Relaxed structures: Fm-3m KF(100) on Fd-3m Ge(100)

5 cells of KF(100) on 4 of Ge(100), with [031] along [011]; the film is strained by −4.1% and −4.1% in the plane and +1.6% along its normal. The learned potential PET-MAD placed the film on the substrate, for up to three pairs of terminations. DFT then relaxed up to 6 Å on each side of the interface, with the rest of the substrate held and the rest of the film rigid, and the same atoms of each slab alone.

The interface (35 F, 64 Ge, 8 H and 35 K atoms), relaxed in r2SCAN+rVV10:
142
Lattice="8.0016 0 0 0 8.0016 0 0 0 56" pbc="T T F"
H 1.194 2.016 7.306
H 2.812 2.007 7.311
H 5.195 2.016 7.306
H 6.813 2.007 7.311
H 1.194 6.016 7.306
H 2.812 6.008 7.311
H 5.195 6.016 7.306
H 6.813 6.008 7.311
Ge 0.005 2.009 8.25
Ge 4.006 2.009 8.25
Ge 0.005 6.01 8.25
Ge 4.006 6.01 8.25
Ge 0.003 0.008 9.627
Ge 4.004 0.008 9.627
Ge 0.003 4.009 9.627
Ge 4.004 4.009 9.627
Ge 2.004 0.005 11.036
Ge 6.004 0.005 11.036
Ge 2.004 4.005 11.036
Ge 6.004 4.005 11.036
Ge 2.001 2.005 12.457
Ge 6.002 2.005 12.457
Ge 2.001 6.005 12.457
Ge 6.002 6.005 12.457
Ge 0 2 13.874
Ge 4.001 2 13.874
Ge 0 6.001 13.874
Ge 4.001 6.001 13.874
Ge 0 0 15.289
Ge 4.001 0 15.289
Ge 0 4.001 15.289
Ge 4.001 4.001 15.289
Ge 2 0 16.703
Ge 6.001 0 16.703
Ge 2 4.001 16.703
Ge 6.001 4.001 16.703
Ge 2 2 18.118
Ge 6.001 2 18.118
Ge 2 6.001 18.118
Ge 6.001 6.001 18.118
Ge 0 2 19.532
Ge 4.001 2 19.532
Ge 0 6.001 19.532
Ge 4.001 6.001 19.532
Ge 0 0 20.947
Ge 4.001 0 20.947
Ge 0 4.001 20.947
Ge 4.001 4.001 20.947
Ge 2 0 22.361
Ge 6.001 0 22.361
Ge 2 4.001 22.361
Ge 6.001 4.001 22.361
Ge 2 2 23.776
Ge 6.001 2 23.776
Ge 2 6.001 23.776
Ge 6.001 6.001 23.776
Ge 0.006 2.001 25.131
Ge 4.006 6.001 25.15
Ge 4.001 2.001 25.258
Ge 7.986 5.999 25.256
Ge 7.965 0.092 26.626
Ge 7.962 3.909 26.627
Ge 4.006 4.083 26.633
Ge 4.01 7.92 26.633
Ge 2.013 0.116 28.057
Ge 2.011 3.881 28.057
Ge 5.99 4.056 28.119
Ge 5.994 7.964 28.122
Ge 1.027 5.998 28.855
Ge 5.09 2.01 29.266
Ge 2.495 1.998 29.638
Ge 6.63 6.009 29.553
F 5.701 1.996 31.085
K 0.31 1.14 32.228
K 5.004 7.499 32.347
K 6.631 4.428 32.523
K 1.795 5.945 32.59
F 2.666 0.339 32.747
K 3.376 2.777 32.677
F 4.218 5.135 32.736
F 0.959 3.528 32.771
F 7.413 6.859 32.804
F 6.602 4.339 35.235
F 5.015 7.633 35.215
K 2.58 0.369 35.307
F 0.183 1.187 35.262
F 3.466 2.778 35.297
K 1.028 3.563 35.334
K 4.224 5.226 35.319
F 1.812 5.962 35.32
K 7.41 6.772 35.327
K 5.835 1.967 35.427
F 2.618 0.377 37.999
K 0.218 1.177 37.999
F 5.819 1.978 37.999
K 3.419 2.778 37.999
F 1.018 3.578 37.999
K 6.619 4.378 37.999
F 4.219 5.178 37.999
K 1.818 5.978 37.999
F 7.419 6.779 37.999
K 5.019 7.579 37.999
K 2.618 0.377 40.679
F 0.218 1.177 40.679
K 5.819 1.978 40.679
F 3.419 2.778 40.679
K 1.018 3.578 40.679
F 6.619 4.378 40.679
K 4.219 5.178 40.679
F 1.818 5.978 40.679
K 7.419 6.779 40.679
F 5.019 7.579 40.679
F 2.618 0.377 43.359
K 0.218 1.177 43.359
F 5.819 1.978 43.359
K 3.419 2.778 43.359
F 1.018 3.578 43.359
K 6.619 4.378 43.359
F 4.219 5.178 43.359
K 1.818 5.978 43.359
F 7.419 6.779 43.359
K 5.019 7.579 43.359
K 2.627 0.385 46.044
F 0.225 1.185 46.049
K 5.827 1.985 46.044
F 3.426 2.786 46.049
K 1.026 3.585 46.044
F 6.627 4.386 46.049
K 4.227 5.186 46.044
F 1.826 5.987 46.049
K 7.428 6.786 46.044
F 5.026 7.587 46.049
F 2.617 0.378 48.71
K 0.218 1.178 48.731
F 5.818 1.978 48.71
K 3.418 2.778 48.731
F 1.017 3.579 48.71
K 6.619 4.379 48.731
F 4.218 5.179 48.71
K 1.818 5.979 48.731
F 7.418 6.779 48.71
K 5.019 7.579 48.731

The strained slab of Fm-3m KF(100) alone (35 F and 35 K atoms), relaxed in r2SCAN+rVV10:
70
Lattice="8.0016 0 0 0 8.0016 0 0 0 30.24" pbc="T T F"
F 2.636 0.376 7.091
K 0.239 1.179 7.066
F 5.838 1.977 7.093
K 3.438 2.775 7.083
F 1.035 3.578 7.088
K 6.635 4.378 7.063
F 4.234 5.178 7.091
K 1.833 5.979 7.059
F 7.434 6.779 7.086
K 5.036 7.579 7.067
K 2.64 0.375 9.769
F 0.238 1.175 9.761
K 5.84 1.974 9.769
F 3.437 2.776 9.758
K 1.037 3.575 9.767
F 6.637 4.375 9.761
K 4.236 5.177 9.768
F 1.835 5.978 9.759
K 7.436 6.776 9.764
F 5.038 7.576 9.763
F 2.64 0.374 12.449
K 0.239 1.174 12.449
F 5.84 1.974 12.449
K 3.44 2.774 12.449
F 1.039 3.575 12.449
K 6.64 4.375 12.449
F 4.24 5.175 12.449
K 1.839 5.975 12.449
F 7.441 6.775 12.449
K 5.04 7.575 12.449
K 2.64 0.374 15.13
F 0.239 1.174 15.13
K 5.84 1.974 15.13
F 3.44 2.774 15.13
K 1.039 3.575 15.13
F 6.64 4.375 15.13
K 4.24 5.175 15.13
F 1.839 5.975 15.13
K 7.441 6.775 15.13
F 5.04 7.575 15.13
F 2.64 0.374 17.81
K 0.239 1.174 17.81
F 5.84 1.974 17.81
K 3.44 2.774 17.81
F 1.039 3.575 17.81
K 6.64 4.375 17.81
F 4.24 5.175 17.81
K 1.839 5.975 17.81
F 7.441 6.775 17.81
K 5.04 7.575 17.81
K 2.648 0.381 20.494
F 0.247 1.182 20.499
K 5.849 1.982 20.494
F 3.447 2.783 20.499
K 1.048 3.582 20.494
F 6.648 4.383 20.499
K 4.248 5.182 20.494
F 1.847 5.983 20.499
K 7.449 6.782 20.494
F 5.048 7.583 20.499
F 2.639 0.375 23.16
K 0.239 1.175 23.181
F 5.839 1.975 23.16
K 3.44 2.775 23.181
F 1.038 3.575 23.16
K 6.64 4.375 23.181
F 4.239 5.176 23.16
K 1.839 5.976 23.181
F 7.439 6.776 23.16
K 5.04 7.576 23.181
